Relaxed surfaces of Zr2TiC3 (P-3m1)

Miller indices refer to the conventional cell with roughly a = 3.3 Å, c = 7.9 Å. A slab's termination, or an adsorbate's site, needn't be the most stable one. Unless it was free, the lattice is the bulk crystal's, which may come from another functional.

A (10-12) slab with Cl added as an adsorbate (C24ClTi8Zr16), relaxed in RPBE with the first 24 atoms held:
49
Lattice="6.5415 0 0 0 9.7793 0 0 0 22.0473" pbc="T T F"
C 0 3.252 6.239
C 3.271 3.252 6.239
Zr 1.635 1.562 6.317
Zr 4.906 1.562 6.317
C 0 9.641 6.302
C 3.271 9.641 6.302
Zr 1.635 4.939 6.379
Zr 4.906 4.939 6.379
C 0 6.593 6.389
C 3.271 6.593 6.389
Ti 1.635 8.093 6.522
Ti 4.906 8.093 6.522
C 1.635 1.607 8.581
C 4.906 1.607 8.581
Zr 0 3.28 8.617
Zr 3.271 3.28 8.617
C 1.635 4.948 8.649
C 4.906 4.948 8.649
C 1.635 8.038 8.616
C 4.906 8.038 8.616
Zr 0 9.718 8.631
Zr 3.271 9.718 8.631
Ti 0 6.483 8.665
Ti 3.271 6.483 8.665
Zr 1.635 1.62 10.938
Zr 4.906 1.617 10.923
C 0.005 3.318 10.919
C 3.266 3.318 10.919
Ti 1.635 4.871 10.882
Ti 4.906 4.874 10.863
C 0.006 6.41 10.886
C 3.265 6.41 10.886
Zr 1.635 8.091 10.948
Zr 4.906 8.095 10.945
C 3.272 9.75 10.978
C 6.54 9.75 10.978
Ti 3.289 3.268 13.009
Ti 6.523 3.268 13.009
C 1.635 4.764 13.124
C 4.906 4.774 13.116
C 1.635 1.69 13.249
C 4.906 1.841 13.153
Zr 3.276 6.413 13.158
Zr 6.536 6.413 13.158
C 4.906 7.996 13.211
C 1.635 8.134 13.307
Zr 3.283 0.018 13.366
Zr 6.53 0.018 13.366
Cl 4.906 0.078 15.574

A (10-12) slab with Cl added as an adsorbate (C24ClTi8Zr16), relaxed in RPBE with the first 24 atoms held:
49
Lattice="6.5415 0 0 0 9.7793 0 0 0 22.0473" pbc="T T F"
C 0 3.252 6.239
C 3.271 3.252 6.239
Zr 1.635 1.562 6.317
Zr 4.906 1.562 6.317
C 0 9.641 6.302
C 3.271 9.641 6.302
Zr 1.635 4.939 6.379
Zr 4.906 4.939 6.379
C 0 6.593 6.389
C 3.271 6.593 6.389
Ti 1.635 8.093 6.522
Ti 4.906 8.093 6.522
C 1.635 1.607 8.581
C 4.906 1.607 8.581
Zr 0 3.28 8.617
Zr 3.271 3.28 8.617
C 1.635 4.948 8.649
C 4.906 4.948 8.649
C 1.635 8.038 8.616
C 4.906 8.038 8.616
Zr 0 9.718 8.631
Zr 3.271 9.718 8.631
Ti 0 6.483 8.665
Ti 3.271 6.483 8.665
Zr 1.632 1.635 10.915
Zr 4.909 1.635 10.914
C 0 3.308 10.921
C 3.271 3.324 10.933
Ti 1.658 4.887 10.903
Ti 4.883 4.887 10.904
C 0 6.411 10.911
C 3.271 6.404 10.863
Zr 1.649 8.059 10.951
Zr 4.893 8.059 10.951
C 3.271 9.744 10.969
C 0 9.751 10.957
Ti 0 3.276 13.012
Ti 3.271 3.265 13.026
C 1.619 4.756 13.107
C 4.923 4.755 13.106
Zr 0 0.011 13.231
Zr 3.271 0.029 13.241
C 1.645 1.72 13.228
C 4.897 1.72 13.228
Zr 0 6.421 13.187
C 1.619 8.13 13.278
C 4.924 8.131 13.277
Zr 3.271 6.425 13.446
Cl 3.287 6.294 15.904

A (10-12) slab with OH added as an adsorbate (C24HOTi8Zr16), relaxed in RPBE with the first 24 atoms held:
50
Lattice="6.5415 0 0 0 9.7793 0 0 0 22.0473" pbc="T T F"
C 0 3.252 6.239
C 3.271 3.252 6.239
Zr 1.635 1.562 6.317
Zr 4.906 1.562 6.317
C 0 9.641 6.302
C 3.271 9.641 6.302
Zr 1.635 4.939 6.379
Zr 4.906 4.939 6.379
C 0 6.593 6.389
C 3.271 6.593 6.389
Ti 1.635 8.093 6.522
Ti 4.906 8.093 6.522
C 1.635 1.607 8.581
C 4.906 1.607 8.581
Zr 0 3.28 8.617
Zr 3.271 3.28 8.617
C 1.635 4.948 8.649
C 4.906 4.948 8.649
C 1.635 8.038 8.616
C 4.906 8.038 8.616
Zr 0 9.718 8.631
Zr 3.271 9.718 8.631
Ti 0 6.483 8.665
Ti 3.271 6.483 8.665
Zr 1.635 1.616 10.941
Zr 4.906 1.62 10.925
C 0.006 3.32 10.92
C 3.265 3.32 10.92
Ti 1.635 4.872 10.877
Ti 4.906 4.877 10.857
C 0.006 6.41 10.884
C 3.265 6.41 10.884
Zr 1.635 8.093 10.948
Zr 4.906 8.093 10.942
C 0 9.751 10.98
C 3.27 9.751 10.98
Ti 3.283 3.276 13.006
Ti 6.529 3.276 13.006
C 4.906 1.888 13.145
C 1.635 4.765 13.12
C 4.906 4.782 13.127
Zr 3.274 6.414 13.154
Zr 6.538 6.414 13.154
C 4.906 7.973 13.198
C 1.635 1.686 13.263
C 1.636 8.134 13.318
Zr 3.305 0.011 13.371
Zr 6.507 0.011 13.371
O 4.908 0.1 15.027
H 4.908 1.016 15.359

A (10-12) slab with OH added as an adsorbate (C24HOTi8Zr16), relaxed in RPBE with the first 24 atoms held:
50
Lattice="6.5415 0 0 0 9.7793 0 0 0 22.0473" pbc="T T F"
C 0 3.252 6.239
C 3.271 3.252 6.239
Zr 1.635 1.562 6.317
Zr 4.906 1.562 6.317
C 0 9.641 6.302
C 3.271 9.641 6.302
Zr 1.635 4.939 6.379
Zr 4.906 4.939 6.379
C 0 6.593 6.389
C 3.271 6.593 6.389
Ti 1.635 8.093 6.522
Ti 4.906 8.093 6.522
C 1.635 1.607 8.581
C 4.906 1.607 8.581
Zr 0 3.28 8.617
Zr 3.271 3.28 8.617
C 1.635 4.948 8.649
C 4.906 4.948 8.649
C 1.635 8.038 8.616
C 4.906 8.038 8.616
Zr 0 9.718 8.631
Zr 3.271 9.718 8.631
Ti 0 6.483 8.665
Ti 3.271 6.483 8.665
C 0 6.401 10.844
Zr 1.64 1.636 10.914
Zr 4.902 1.636 10.914
C 0 3.328 10.934
C 3.271 3.307 10.921
Ti 1.607 4.89 10.903
Ti 4.934 4.889 10.903
C 3.271 6.411 10.915
Zr 1.619 8.056 10.954
Zr 4.923 8.056 10.954
C 0 9.742 10.971
C 3.271 9.751 10.957
Ti 0 3.266 13.021
Ti 3.272 3.278 13.011
C 1.656 4.752 13.122
C 4.886 4.751 13.12
Zr 0 0.033 13.237
Zr 3.27 0.01 13.229
C 1.625 1.719 13.233
C 4.918 1.72 13.233
Zr 3.271 6.421 13.177
C 1.657 8.136 13.291
C 4.886 8.136 13.291
Zr 0 6.426 13.53
O 0.005 6.298 15.517
H 0.064 5.719 16.284
